Relaxed point defects in Ga3STe2 (Cmcm)

Each is one defect in a periodic cell, named by the atoms that it adds and removes. Nearby atoms may have rearranged, and its site needn't be the most stable one. Unless it was free, the lattice is the bulk crystal's, which may come from another functional.

One Ga vacancy (Ga35S12Te24, charge +1), relaxed in r2SCAN+rVV10:
71
Lattice="5.8569 10.1367 0 5.8569 -10.1367 0 0 0 -16.7169" pbc="T T T"
Te 9.822 -2.162 -15.097
Te 3.988 1.312 -15.124
Te 7.682 -5.587 -14.996
Te 2.003 -2.206 -15.029
S 5.926 -2.033 -15.031
Te 7.988 1.419 -14.997
S 5.873 -8.934 -14.789
S 5.974 4.626 -14.73
Te 4.729 -5.225 -13.959
Ga 4.187 -1.08 -13.965
Ga 7.663 -1.085 -13.95
Ga 1.885 2.201 -13.789
Ga 5.921 2.502 -13.766
Ga 4.022 5.643 -13.833
Ga 5.876 9.222 -13.782
Ga 7.765 5.693 -13.66
Ga 10.058 2.257 -13.541
Ga 5.614 -4.568 -11.457
Ga 4.03 -1.151 -11.526
Ga 7.663 -1.239 -11.514
Ga 1.825 2.083 -11.357
Ga 4.017 5.575 -11.411
Ga 5.851 2.401 -11.347
Ga 5.843 9.163 -11.348
Ga 7.687 5.48 -11.189
Ga 9.883 2.059 -11.12
S 5.796 -2.404 -10.619
Te 7.705 -5.638 -10.253
S 5.78 4.508 -10.295
S 5.916 -9.078 -10.182
Te 1.98 -2.25 -10.159
Te 9.727 -2.248 -10.131
Te 3.938 1.102 -10.07
Te 7.699 1.009 -10.039
Te 3.854 -5.714 -9.872
Te 1.903 2.205 -6.662
Te 3.888 5.587 -6.664
Te 3.886 -1.172 -6.638
Te 7.761 -1.192 -6.639
Te 9.741 2.201 -6.632
Te 7.745 5.587 -6.639
S 5.825 -4.545 -6.47
S 5.828 2.209 -6.465
S 5.826 8.949 -6.453
Ga 5.831 -9.235 -5.397
Ga 4.016 -5.582 -5.402
Ga 7.628 -5.586 -5.404
Ga 5.82 -2.474 -5.367
Ga 1.777 -2.215 -5.373
Ga 9.871 -2.224 -5.384
Ga 4.014 1.176 -5.398
Ga 7.623 1.157 -5.389
Ga 5.813 4.287 -5.38
Ga 5.827 -9.229 -2.967
Ga 4.024 -5.573 -2.967
Ga 7.625 -5.581 -2.959
Ga 4.02 1.18 -2.956
Ga 7.64 1.17 -2.953
Ga 5.825 -2.468 -2.941
Ga 1.785 -2.227 -2.937
Ga 9.871 -2.213 -2.937
Ga 5.83 4.293 -2.947
S 5.825 -4.552 -1.872
S 5.834 2.209 -1.887
S 5.832 8.966 -1.888
Te 3.885 -1.154 -1.697
Te 7.761 -1.165 -1.689
Te 1.893 2.211 -1.713
Te 9.757 2.231 -1.715
Te 3.878 5.578 -1.686
Te 7.779 5.564 -1.668

One Ga vacancy (Ga35S12Te24, charge -1), loosely relaxed in r2SCAN+rVV10:
71
Lattice="5.8569 10.1367 0 5.8569 -10.1367 0 0 0 -16.7169" pbc="T T T"
Te 1.907 -2.197 -15.026
Te 9.834 -2.173 -15.039
S 5.865 -2.016 -15.049
Te 3.88 1.365 -15.049
Te 7.857 1.35 -15.048
S 5.867 -8.857 -14.799
S 5.859 4.591 -14.814
Te 7.55 -5.309 -14.354
Te 4.165 -5.321 -14.345
Ga 4.113 -1.09 -13.974
Ga 7.62 -1.092 -13.975
Ga 5.873 9.304 -13.765
Ga 1.813 2.27 -13.653
Ga 5.868 2.512 -13.74
Ga 4.132 5.663 -13.659
Ga 9.925 2.259 -13.644
Ga 7.587 5.648 -13.65
Ga 5.869 -4.681 -12.019
Ga 4.039 -1.226 -11.552
Ga 7.692 -1.242 -11.555
Ga 5.872 2.443 -11.302
Ga 5.872 9.19 -11.328
Ga 1.833 2.076 -11.23
Ga 9.902 2.07 -11.221
Ga 4.126 5.534 -11.231
Ga 7.605 5.527 -11.226
S 5.861 -2.553 -10.863
Te 3.984 -5.637 -10.162
Te 7.746 -5.64 -10.165
S 5.87 -9.066 -10.132
Te 1.988 -2.227 -10.098
Te 9.75 -2.211 -10.097
Te 3.992 1.036 -10.069
Te 7.743 1.017 -10.068
S 5.86 4.459 -10.085
Te 1.93 2.192 -6.664
Te 9.763 2.207 -6.661
Te 3.907 5.585 -6.658
Te 7.788 5.571 -6.661
Te 3.918 -1.179 -6.633
Te 7.777 -1.196 -6.631
S 5.851 -4.545 -6.467
S 5.851 2.204 -6.46
S 5.851 8.95 -6.464
Ga 5.844 -9.235 -5.397
Ga 4.048 -5.591 -5.398
Ga 7.65 -5.599 -5.399
Ga 1.798 -2.227 -5.385
Ga 9.902 -2.222 -5.38
Ga 4.041 1.168 -5.387
Ga 7.655 1.16 -5.388
Ga 5.845 4.289 -5.384
Ga 5.844 -2.48 -5.348
Ga 5.847 -9.224 -2.972
Ga 4.052 -5.582 -2.962
Ga 7.647 -5.59 -2.96
Ga 4.039 1.173 -2.951
Ga 7.659 1.166 -2.95
Ga 5.846 4.296 -2.955
Ga 5.845 -2.47 -2.924
Ga 1.804 -2.223 -2.946
Ga 9.895 -2.216 -2.944
S 5.852 -4.558 -1.861
S 5.851 2.211 -1.885
S 5.852 8.968 -1.888
Te 3.901 -1.158 -1.682
Te 7.794 -1.172 -1.68
Te 1.92 2.209 -1.696
Te 9.777 2.224 -1.702
Te 3.896 5.578 -1.677
Te 7.801 5.565 -1.676

One Ga vacancy (Ga35S12Te24, charge -3), relaxed in r2SCAN+rVV10:
71
Lattice="5.8569 10.1367 0 5.8569 -10.1367 0 0 0 -16.7169" pbc="T T T"
Te 3.913 1.168 -14.963
Te 7.825 1.16 -14.975
Te 4.042 -5.565 -14.861
Te 1.974 -2.25 -14.938
S 5.884 -2.161 -14.935
Te 9.79 -2.222 -14.94
S 5.859 4.519 -14.856
S 5.869 -8.992 -14.841
Te 7.666 -5.542 -14.837
Ga 4.187 -1.231 -13.765
Ga 7.575 -1.216 -13.767
Ga 5.871 2.464 -13.751
Ga 4.028 5.502 -13.754
Ga 7.703 5.486 -13.752
Ga 1.801 2.233 -13.747
Ga 9.934 2.222 -13.745
Ga 5.887 9.223 -13.735
Ga 5.821 -4.225 -12.371
Ga 4.177 -1.218 -11.309
Ga 7.587 -1.207 -11.31
Ga 1.801 2.22 -11.311
Ga 9.93 2.208 -11.305
Ga 5.871 2.467 -11.307
Ga 4.043 5.506 -11.309
Ga 7.696 5.487 -11.309
Ga 5.887 9.218 -11.311
S 5.869 -8.995 -10.204
Te 4.024 -5.577 -10.163
Te 7.691 -5.557 -10.191
S 5.886 -2.181 -10.16
S 5.861 4.52 -10.187
Te 1.977 -2.255 -10.113
Te 9.786 -2.227 -10.107
Te 7.81 1.15 -10.07
Te 3.922 1.167 -10.08
Te 3.908 -1.157 -6.659
Te 7.781 -1.168 -6.662
Te 1.917 2.216 -6.672
Te 9.766 2.224 -6.668
Te 3.902 5.593 -6.674
Te 7.783 5.582 -6.673
S 5.845 -4.537 -6.433
S 5.846 2.218 -6.433
S 5.847 8.972 -6.44
Ga 5.841 -9.207 -5.373
Ga 4.027 -5.584 -5.383
Ga 7.66 -5.589 -5.384
Ga 5.844 -2.445 -5.37
Ga 1.806 -2.217 -5.385
Ga 9.884 -2.212 -5.385
Ga 4.02 1.179 -5.384
Ga 7.667 1.172 -5.383
Ga 5.841 4.315 -5.374
Ga 5.843 -9.204 -2.944
Ga 4.029 -5.582 -2.94
Ga 7.66 -5.593 -2.939
Ga 5.846 -2.443 -2.942
Ga 1.809 -2.218 -2.94
Ga 9.883 -2.212 -2.942
Ga 4.02 1.179 -2.942
Ga 7.675 1.173 -2.939
Ga 5.844 4.319 -2.943
S 5.848 -4.539 -1.888
S 5.849 2.217 -1.895
S 5.848 8.971 -1.889
Te 3.907 -1.153 -1.662
Te 7.786 -1.166 -1.657
Te 1.921 2.214 -1.645
Te 9.771 2.231 -1.648
Te 3.899 5.593 -1.648
Te 7.788 5.583 -1.642

One Ga vacancy (Ga35S12Te24, charge -2, atomic moments summing to 0.6 μB), loosely relaxed in r2SCAN+rVV10:
71
Lattice="5.8569 10.1367 0 5.8569 -10.1367 0 0 0 -16.7169" pbc="T T T"
Te 1.942 -2.236 -14.976
Te 9.818 -2.211 -14.991
S 5.877 -2.133 -14.951
Te 3.903 1.247 -15.01
Te 7.84 1.23 -15.018
S 5.868 -8.942 -14.819
S 5.862 4.537 -14.842
Te 4.105 -5.473 -14.614
Te 7.61 -5.451 -14.594
Ga 4.15 -1.174 -13.863
Ga 7.606 -1.173 -13.868
Ga 5.876 2.471 -13.752
Ga 1.813 2.235 -13.705
Ga 9.924 2.223 -13.699
Ga 7.656 5.54 -13.718
Ga 4.079 5.558 -13.722
Ga 5.881 9.251 -13.748
Ga 5.866 -4.504 -12.055
Ga 4.107 -1.211 -11.428
Ga 7.644 -1.216 -11.433
Ga 1.829 2.13 -11.272
Ga 9.916 2.122 -11.263
Ga 5.876 2.451 -11.309
Ga 4.094 5.52 -11.286
Ga 7.645 5.505 -11.286
Ga 5.882 9.196 -11.317
S 5.877 -2.377 -10.511
S 5.876 -9.036 -10.166
Te 3.987 -5.62 -10.162
Te 7.747 -5.618 -10.166
Te 1.984 -2.252 -10.106
Te 9.771 -2.228 -10.103
Te 3.969 1.1 -10.061
Te 7.774 1.082 -10.057
S 5.864 4.487 -10.143
Te 1.917 2.216 -6.669
Te 9.765 2.232 -6.666
Te 3.902 5.606 -6.669
Te 7.777 5.591 -6.67
Te 3.913 -1.156 -6.647
Te 7.772 -1.174 -6.65
S 5.846 -4.53 -6.465
S 5.846 2.222 -6.457
S 5.846 8.974 -6.459
Ga 5.838 -9.211 -5.386
Ga 4.034 -5.567 -5.397
Ga 7.65 -5.578 -5.397
Ga 5.84 -2.457 -5.363
Ga 1.797 -2.207 -5.388
Ga 9.891 -2.2 -5.385
Ga 4.028 1.189 -5.39
Ga 7.658 1.179 -5.392
Ga 5.837 4.311 -5.385
Ga 5.839 -9.199 -2.957
Ga 4.037 -5.564 -2.955
Ga 7.65 -5.575 -2.954
Ga 5.841 4.317 -2.954
Ga 5.841 -2.448 -2.937
Ga 1.803 -2.204 -2.944
Ga 9.887 -2.198 -2.944
Ga 4.027 1.195 -2.949
Ga 7.663 1.189 -2.949
S 5.846 -4.536 -1.873
S 5.847 2.227 -1.888
S 5.848 8.984 -1.886
Te 7.783 -1.152 -1.674
Te 3.904 -1.139 -1.675
Te 1.916 2.228 -1.671
Te 9.768 2.245 -1.673
Te 3.897 5.598 -1.667
Te 7.787 5.587 -1.664

One Te vacancy (Ga36S12Te23, charge +2), relaxed in r2SCAN+rVV10:
71
Lattice="5.8569 10.1367 0 5.8569 -10.1367 0 0 0 -16.7169" pbc="T T T"
Te 7.877 -5.668 -15.093
Te 3.937 -5.575 -15.061
Te 1.973 -2.119 -15.095
Te 7.717 1.135 -15.126
Te 9.802 -2.203 -15.039
S 5.826 -8.961 -14.853
S 5.901 -2.243 -14.882
S 5.886 4.58 -14.879
Ga 5.919 -4.35 -13.771
Ga 7.691 -1.179 -13.752
Ga 9.83 2.221 -13.78
Ga 7.712 5.652 -13.78
Ga 4.067 5.597 -13.742
Ga 5.862 9.231 -13.725
Ga 4.084 -1.619 -13.633
Ga 1.408 2.431 -13.589
Ga 6.242 2.682 -13.649
Ga 5.899 -4.311 -11.323
Ga 7.688 -1.172 -11.313
Ga 9.87 2.206 -11.319
Ga 5.886 2.485 -11.251
Ga 4.054 5.588 -11.303
Ga 7.676 5.616 -11.322
Ga 5.868 9.219 -11.304
Ga 4.074 -1.221 -11.22
Ga 1.765 2.211 -11.187
S 5.803 -8.976 -10.218
S 5.905 -2.236 -10.226
S 5.875 4.569 -10.239
Te 3.928 -5.577 -10.085
Te 3.931 1.165 -10.102
Te 7.813 -5.586 -10.004
Te 1.936 -2.212 -10.013
Te 9.791 -2.208 -10.048
Te 7.792 1.152 -10.024
Te 3.911 -1.163 -6.657
Te 7.783 -1.173 -6.652
Te 1.926 2.196 -6.661
Te 9.766 2.217 -6.66
Te 7.782 5.582 -6.66
Te 3.908 5.597 -6.647
S 5.851 -4.551 -6.511
S 5.849 2.215 -6.52
S 5.849 8.968 -6.51
Ga 5.842 -9.238 -5.409
Ga 4.052 -5.578 -5.414
Ga 7.64 -5.589 -5.411
Ga 5.846 -2.484 -5.41
Ga 1.784 -2.203 -5.413
Ga 9.91 -2.195 -5.409
Ga 4.057 1.183 -5.42
Ga 7.639 1.182 -5.416
Ga 5.844 4.278 -5.408
Ga 5.854 -9.236 -2.982
Ga 4.053 -5.574 -2.978
Ga 7.638 -5.595 -2.971
Ga 5.842 -2.482 -2.983
Ga 1.788 -2.196 -2.974
Ga 9.912 -2.194 -2.972
Ga 4.056 1.184 -2.989
Ga 7.637 1.182 -2.979
Ga 5.845 4.275 -2.98
S 5.85 -4.548 -1.877
S 5.845 2.21 -1.876
S 5.852 8.972 -1.875
Te 7.781 -1.173 -1.736
Te 3.917 -1.149 -1.731
Te 1.94 2.19 -1.716
Te 9.77 2.215 -1.742
Te 3.907 5.596 -1.737
Te 7.782 5.587 -1.734

One Te vacancy (Ga36S12Te23, charge -2), relaxed in r2SCAN+rVV10:
71
Lattice="5.8569 10.1367 0 5.8569 -10.1367 0 0 0 -16.7169" pbc="T T T"
Te 3.975 -5.661 -15.031
Te 9.844 -2.376 -15.016
Te 7.896 1.073 -14.981
Te 7.883 -5.876 -14.925
S 5.939 -2.279 -14.916
Te 2.136 -2.152 -14.934
S 5.84 -9.064 -14.824
S 5.861 4.295 -14.835
Ga 5.938 -4.291 -13.867
Ga 7.694 -1.33 -13.851
Ga 7.668 5.537 -13.887
Ga 5.769 2.06 -13.778
Ga 4.117 5.401 -13.766
Ga 5.912 9.097 -13.814
Ga 3.88 0.354 -13.738
Ga 1.903 1.837 -13.714
Ga 9.967 2.15 -13.74
Ga 4.065 -0.908 -11.589
Ga 5.874 -4.261 -11.442
Ga 7.708 -1.204 -11.421
Ga 7.679 5.57 -11.442
Ga 5.849 9.219 -11.379
Ga 1.775 2.215 -11.283
Ga 9.956 2.179 -11.308
Ga 5.882 2.462 -11.35
Ga 4.094 5.524 -11.322
S 5.785 -2.13 -10.451
Te 2.051 -2.174 -10.269
S 5.839 -9.025 -10.171
S 5.934 4.558 -10.237
Te 3.946 -5.562 -10.135
Te 7.766 -5.528 -10.059
Te 9.799 -2.244 -10.094
Te 7.836 1.118 -10.088
Te 3.932 1.27 -9.926
Te 3.888 -1.164 -6.644
Te 7.763 -1.167 -6.641
Te 1.898 2.229 -6.645
Te 9.75 2.234 -6.639
Te 3.887 5.602 -6.624
Te 7.765 5.614 -6.641
S 5.836 2.23 -6.464
S 5.826 -4.527 -6.439
S 5.834 8.982 -6.447
Ga 5.829 -9.21 -5.362
Ga 4.014 -5.561 -5.366
Ga 7.623 -5.574 -5.355
Ga 9.882 -2.187 -5.367
Ga 4.024 1.188 -5.4
Ga 7.631 1.185 -5.383
Ga 5.835 4.306 -5.365
Ga 5.824 -2.449 -5.347
Ga 1.777 -2.186 -5.346
Ga 4.026 1.183 -2.958
Ga 5.832 -9.219 -2.942
Ga 4.012 -5.559 -2.933
Ga 7.627 -5.58 -2.917
Ga 5.828 -2.452 -2.921
Ga 1.778 -2.184 -2.899
Ga 9.88 -2.195 -2.934
Ga 7.634 1.172 -2.945
Ga 5.833 4.295 -2.944
S 5.829 2.213 -1.863
S 5.824 -4.538 -1.845
S 5.819 8.985 -1.843
Te 7.774 -1.163 -1.657
Te 1.92 2.201 -1.661
Te 9.747 2.224 -1.687
Te 3.895 5.593 -1.671
Te 3.901 -1.135 -1.644
Te 7.757 5.598 -1.649

One Te vacancy (Ga36S12Te23, charge -1, atomic moments summing to 0.6 μB), relaxed in r2SCAN+rVV10:
71
Lattice="5.8569 10.1367 0 5.8569 -10.1367 0 0 0 -16.7169" pbc="T T T"
Te 3.971 -5.601 -15.057
Te 9.811 -2.322 -15.066
Te 7.867 1.128 -14.997
Te 7.869 -5.796 -14.922
Te 2.069 -2.098 -14.94
S 5.9 -9.025 -14.808
S 5.79 -2.064 -14.792
S 5.844 4.334 -14.819
Ga 5.866 -4.217 -13.83
Ga 7.713 -1.236 -13.82
Ga 4.034 -0.29 -13.799
Ga 2.09 1.81 -13.771
Ga 5.717 2.1 -13.766
Ga 9.986 2.2 -13.763
Ga 4.101 5.48 -13.784
Ga 7.68 5.525 -13.829
Ga 5.842 9.155 -13.793
Ga 5.879 -4.265 -11.402
Ga 7.729 -1.197 -11.38
Ga 4.095 -0.992 -11.408
Ga 4.102 5.564 -11.351
Ga 7.692 5.557 -11.388
Ga 5.85 9.194 -11.365
Ga 1.906 2.12 -11.3
Ga 9.969 2.199 -11.33
Ga 5.843 2.413 -11.312
S 5.857 -2.171 -10.346
S 5.905 4.529 -10.268
S 5.887 -9.009 -10.246
Te 2.007 -2.208 -10.185
Te 3.962 -5.577 -10.104
Te 7.804 -5.599 -10.14
Te 9.804 -2.246 -10.06
Te 7.852 1.14 -10.096
Te 3.975 1.214 -9.851
Te 7.754 5.604 -6.653
Te 3.881 -1.158 -6.638
Te 7.754 -1.159 -6.648
Te 1.887 2.224 -6.641
Te 9.743 2.234 -6.645
Te 3.881 5.606 -6.637
S 5.823 -4.529 -6.463
S 5.829 2.233 -6.472
S 5.822 8.983 -6.467
Ga 5.816 -9.215 -5.373
Ga 4.013 -5.56 -5.385
Ga 7.621 -5.57 -5.373
Ga 5.82 -2.453 -5.369
Ga 1.764 -2.192 -5.377
Ga 9.872 -2.186 -5.384
Ga 4.018 1.195 -5.401
Ga 7.626 1.189 -5.389
Ga 5.824 4.307 -5.375
Ga 4.018 1.196 -2.965
Ga 5.825 -9.215 -2.948
Ga 4.016 -5.555 -2.945
Ga 7.623 -5.581 -2.933
Ga 5.816 -2.454 -2.944
Ga 1.77 -2.186 -2.935
Ga 9.872 -2.19 -2.946
Ga 7.624 1.185 -2.948
Ga 5.819 4.303 -2.948
S 5.824 -4.533 -1.854
S 5.82 2.221 -1.866
S 5.82 8.983 -1.86
Te 7.754 -1.163 -1.683
Te 3.889 -1.128 -1.683
Te 1.91 2.204 -1.671
Te 9.744 2.235 -1.701
Te 3.881 5.606 -1.687
Te 7.753 5.602 -1.674

One S vacancy (Ga36S11Te24, charge -2), loosely relaxed in r2SCAN+rVV10:
71
Lattice="5.8569 10.1367 0 5.8569 -10.1367 0 0 0 -16.7169" pbc="T T T"
Te 1.889 -2.151 -14.962
Te 9.832 -2.138 -14.975
Te 4.043 1.149 -14.987
Te 7.691 1.136 -14.993
Te 7.787 -5.775 -14.927
Te 3.934 -5.748 -14.932
S 5.86 -2.337 -14.86
S 5.864 4.549 -14.836
Ga 0.048 -0.057 -13.904
Ga 10.035 1.809 -13.863
Ga 4.085 -1.228 -13.806
Ga 7.641 -1.229 -13.808
Ga 1.747 1.798 -13.794
Ga 4.051 5.601 -13.782
Ga 7.684 5.599 -13.781
Ga 5.862 -4.406 -13.743
Ga 5.877 2.497 -13.693
Ga 5.856 9.437 -11.508
Ga 4.081 -1.154 -11.359
Ga 7.634 -1.161 -11.364
Ga 9.91 2.227 -11.396
Ga 5.857 -4.298 -11.313
Ga 1.813 2.223 -11.349
Ga 5.869 2.501 -11.274
Ga 4.066 5.621 -11.339
Ga 7.657 5.62 -11.342
S 5.858 -8.877 -10.155
S 5.857 -2.213 -10.24
Te 1.888 -2.131 -10.178
Te 9.825 -2.125 -10.174
S 5.86 4.593 -10.212
Te 3.894 -5.547 -10.051
Te 7.787 1.155 -10.051
Te 7.826 -5.549 -10.047
Te 3.952 1.171 -10.039
Te 3.909 -1.178 -6.659
Te 7.795 -1.192 -6.663
Te 1.936 2.197 -6.66
Te 9.767 2.21 -6.667
Te 3.922 5.592 -6.653
Te 7.788 5.58 -6.657
S 5.858 -4.555 -6.463
S 5.856 2.209 -6.459
S 5.854 8.956 -6.464
Ga 5.846 -9.229 -5.4
Ga 4.045 -5.595 -5.392
Ga 7.665 -5.597 -5.39
Ga 5.851 -2.47 -5.384
Ga 1.803 -2.22 -5.383
Ga 9.904 -2.214 -5.38
Ga 4.047 1.161 -5.394
Ga 7.663 1.154 -5.397
Ga 5.854 4.292 -5.373
Ga 5.85 -9.229 -2.975
Ga 5.85 -2.472 -2.958
Ga 4.053 1.149 -2.956
Ga 7.658 1.145 -2.955
Ga 4.041 -5.597 -2.95
Ga 7.662 -5.602 -2.946
Ga 1.805 -2.23 -2.942
Ga 9.899 -2.224 -2.941
Ga 5.847 4.292 -2.949
S 5.853 -4.558 -1.88
S 5.857 2.2 -1.889
S 5.855 8.965 -1.886
Te 3.914 -1.179 -1.676
Te 7.788 -1.191 -1.674
Te 1.935 2.18 -1.688
Te 9.771 2.195 -1.689
Te 3.909 5.58 -1.663
Te 7.793 5.566 -1.665

One S vacancy (Ga36S11Te24, charge -1, atomic moments summing to 0.6 μB), relaxed in r2SCAN+rVV10:
71
Lattice="5.8569 10.1367 0 5.8569 -10.1367 0 0 0 -16.7169" pbc="T T T"
Te 3.943 -5.716 -14.951
Te 7.784 -5.733 -14.957
Te 1.886 -2.122 -14.97
Te 9.852 -2.098 -14.975
Te 3.969 1.168 -14.993
Te 7.761 1.153 -14.995
S 5.867 -2.293 -14.895
S 5.863 4.549 -14.864
Ga 5.865 -4.355 -13.77
Ga 4.094 -1.205 -13.812
Ga 7.639 -1.206 -13.81
Ga 1.68 1.898 -13.774
Ga 10.061 1.91 -13.784
Ga 4.074 5.609 -13.789
Ga 7.662 5.604 -13.791
Ga 5.88 9.917 -13.842
Ga 5.871 2.488 -13.733
Ga 4.09 -1.184 -11.367
Ga 7.642 -1.189 -11.369
Ga 4.078 5.596 -11.351
Ga 7.657 5.596 -11.356
Ga 5.867 9.355 -11.433
Ga 5.869 -4.292 -11.345
Ga 1.783 2.173 -11.312
Ga 9.954 2.18 -11.313
Ga 5.871 2.492 -11.314
Te 1.922 -2.179 -10.151
S 5.865 -2.226 -10.24
Te 9.809 -2.171 -10.151
S 5.867 4.571 -10.229
S 5.866 -8.938 -10.108
Te 3.916 -5.569 -10.092
Te 7.82 -5.584 -10.094
Te 7.79 1.143 -10.084
Te 3.95 1.156 -10.078
Te 7.789 -1.184 -6.651
Te 3.911 -1.17 -6.649
Te 1.932 2.2 -6.647
Te 9.765 2.215 -6.65
Te 3.917 5.596 -6.646
Te 7.784 5.582 -6.649
S 5.853 -4.549 -6.462
S 5.854 2.21 -6.467
S 5.853 8.959 -6.479
Ga 5.845 -9.235 -5.4
Ga 4.045 -5.585 -5.384
Ga 7.658 -5.591 -5.386
Ga 5.848 -2.47 -5.377
Ga 1.795 -2.212 -5.388
Ga 9.907 -2.205 -5.385
Ga 4.049 1.17 -5.388
Ga 7.654 1.162 -5.391
Ga 5.849 4.288 -5.375
Ga 5.849 -9.23 -2.976
Ga 5.847 -2.475 -2.95
Ga 4.054 1.161 -2.951
Ga 7.65 1.156 -2.95
Ga 4.049 -5.585 -2.945
Ga 7.65 -5.593 -2.945
Ga 1.798 -2.221 -2.947
Ga 9.902 -2.214 -2.947
Ga 5.846 4.291 -2.948
S 5.853 -4.553 -1.861
S 5.854 2.207 -1.873
S 5.853 8.97 -1.881
Te 3.909 -1.174 -1.686
Te 7.787 -1.186 -1.684
Te 1.929 2.19 -1.695
Te 9.773 2.203 -1.698
Te 3.904 5.586 -1.677
Te 7.792 5.574 -1.676

One interstitial Ga atom (Ga37S12Te24, charge +1), relaxed in r2SCAN+rVV10:
73
Lattice="5.8569 10.1367 0 5.8569 -10.1367 0 0 0 -16.7169" pbc="T T T"
Ga 7.458 3.385 -16.703
Te 3.937 -5.612 -14.97
Te 7.802 -5.626 -15.002
Te 1.946 -2.253 -14.998
Te 9.792 -2.247 -15
Te 3.935 1.14 -14.993
Te 7.803 1.068 -14.882
S 5.867 -9.005 -14.837
S 5.863 -2.254 -14.834
S 5.865 4.495 -14.76
Ga 5.897 -4.299 -13.715
Ga 7.668 -1.326 -13.686
Ga 4.067 -1.211 -13.736
Ga 1.808 2.169 -13.746
Ga 9.953 2.169 -13.718
Ga 5.834 2.399 -13.654
Ga 4.023 5.573 -13.712
Ga 7.683 5.574 -13.695
Ga 5.87 9.199 -13.733
Ga 5.864 -4.312 -11.291
Ga 4.067 -1.203 -11.296
Ga 7.663 -1.245 -11.256
Ga 1.814 2.17 -11.309
Ga 9.933 2.174 -11.286
Ga 4.064 5.556 -11.273
Ga 7.668 5.551 -11.265
Ga 5.865 9.205 -11.309
Ga 5.857 2.434 -11.243
S 5.873 -8.999 -10.212
S 5.846 -2.249 -10.186
S 5.862 4.519 -10.192
Te 7.798 -5.628 -10.052
Te 7.813 1.117 -10.052
Te 3.935 -5.618 -10.039
Te 1.944 -2.236 -10.049
Te 9.804 -2.235 -10.028
Te 3.914 1.135 -10.029
Te 7.776 -1.156 -6.671
Te 3.922 -1.122 -6.689
Te 1.913 2.231 -6.675
Te 9.764 2.247 -6.68
Te 3.891 5.636 -6.686
Te 7.786 5.625 -6.669
S 5.854 -4.52 -6.512
S 5.844 2.239 -6.531
S 5.829 9.009 -6.536
Ga 1.787 -2.14 -5.47
Ga 7.642 1.2 -5.453
Ga 5.83 4.32 -5.475
Ga 5.836 -9.204 -5.43
Ga 4.053 -5.551 -5.435
Ga 7.645 -5.558 -5.416
Ga 5.835 -2.45 -5.416
Ga 9.903 -2.169 -5.422
Ga 4.042 1.214 -5.443
Ga 5.813 4.361 -3.064
Ga 5.883 -9.216 -3.008
Ga 7.645 -5.552 -2.977
Ga 4.087 -5.544 -3.006
Ga 5.847 -2.441 -2.993
Ga 9.902 -2.163 -2.986
Ga 1.802 -2.058 -3.039
Ga 4.015 1.191 -3.007
Ga 7.658 1.178 -3.02
S 5.854 -4.507 -1.881
S 5.857 2.266 -1.947
S 5.851 9.007 -1.891
Te 9.779 2.242 -1.767
Te 7.79 5.679 -1.844
Te 3.917 -1.12 -1.723
Te 7.778 -1.142 -1.724
Te 1.931 2.237 -1.718
Te 3.913 5.63 -1.731

One interstitial Ga atom (Ga37S12Te24, charge +3), relaxed in r2SCAN+rVV10:
73
Lattice="5.8569 10.1367 0 5.8569 -10.1367 0 0 0 -16.7169" pbc="T T T"
Ga 7.388 3.388 -16.712
Te 7.812 -5.651 -14.991
Te 1.95 -2.276 -14.972
Te 9.807 -2.253 -14.984
Te 3.943 1.133 -14.963
Te 3.904 -5.646 -14.906
S 5.878 -9.022 -14.762
S 5.861 -2.268 -14.755
Te 7.799 1.131 -14.833
S 5.911 4.457 -14.675
Ga 5.907 -4.346 -13.703
Ga 7.691 -1.308 -13.7
Ga 4.048 -1.212 -13.696
Ga 1.826 2.163 -13.692
Ga 9.969 2.157 -13.653
Ga 4.018 5.56 -13.702
Ga 5.88 9.169 -13.685
Ga 5.811 2.373 -13.569
Ga 7.699 5.585 -13.617
Ga 5.86 -4.35 -11.261
Ga 4.046 -1.202 -11.257
Ga 1.83 2.154 -11.253
Ga 5.888 9.185 -11.257
Ga 7.681 -1.199 -11.245
Ga 9.935 2.157 -11.212
Ga 5.845 2.428 -11.156
Ga 4.06 5.533 -11.25
Ga 7.663 5.55 -11.185
S 5.881 -9.016 -10.17
S 5.867 -2.254 -10.23
S 5.847 4.521 -10.14
Te 3.937 -5.63 -9.998
Te 7.8 -5.642 -10.018
Te 1.953 -2.247 -9.98
Te 9.79 -2.247 -10.038
Te 3.915 1.115 -9.959
Te 7.814 1.116 -9.995
Te 3.882 5.653 -6.753
Te 3.899 -1.114 -6.667
Te 7.775 -1.143 -6.747
Te 1.926 2.25 -6.699
Te 9.766 2.255 -6.72
Te 7.782 5.626 -6.731
S 5.853 -4.497 -6.563
S 5.827 2.241 -6.573
S 5.84 9.003 -6.512
Ga 5.811 4.335 -5.563
Ga 5.838 -9.178 -5.468
Ga 4.054 -5.534 -5.512
Ga 7.646 -5.534 -5.47
Ga 5.855 -2.431 -5.462
Ga 1.786 -2.189 -5.48
Ga 9.874 -2.168 -5.468
Ga 4.04 1.233 -5.459
Ga 7.636 1.2 -5.531
Ga 4.099 -5.54 -3.077
Ga 7.682 1.169 -3.097
Ga 5.785 4.391 -3.149
Ga 5.882 -9.18 -3.032
Ga 7.656 -5.547 -3.028
Ga 5.853 -2.415 -3.035
Ga 9.891 -2.16 -3.03
Ga 1.808 -2.07 -3.022
Ga 3.999 1.213 -3.003
S 5.855 -4.497 -1.953
S 5.901 2.311 -2.035
S 5.841 9.024 -1.955
Te 7.782 5.616 -1.899
Te 7.787 -1.119 -1.752
Te 9.753 2.27 -1.823
Te 3.913 5.64 -1.764
Te 3.92 -1.111 -1.744
Te 1.92 2.261 -1.729
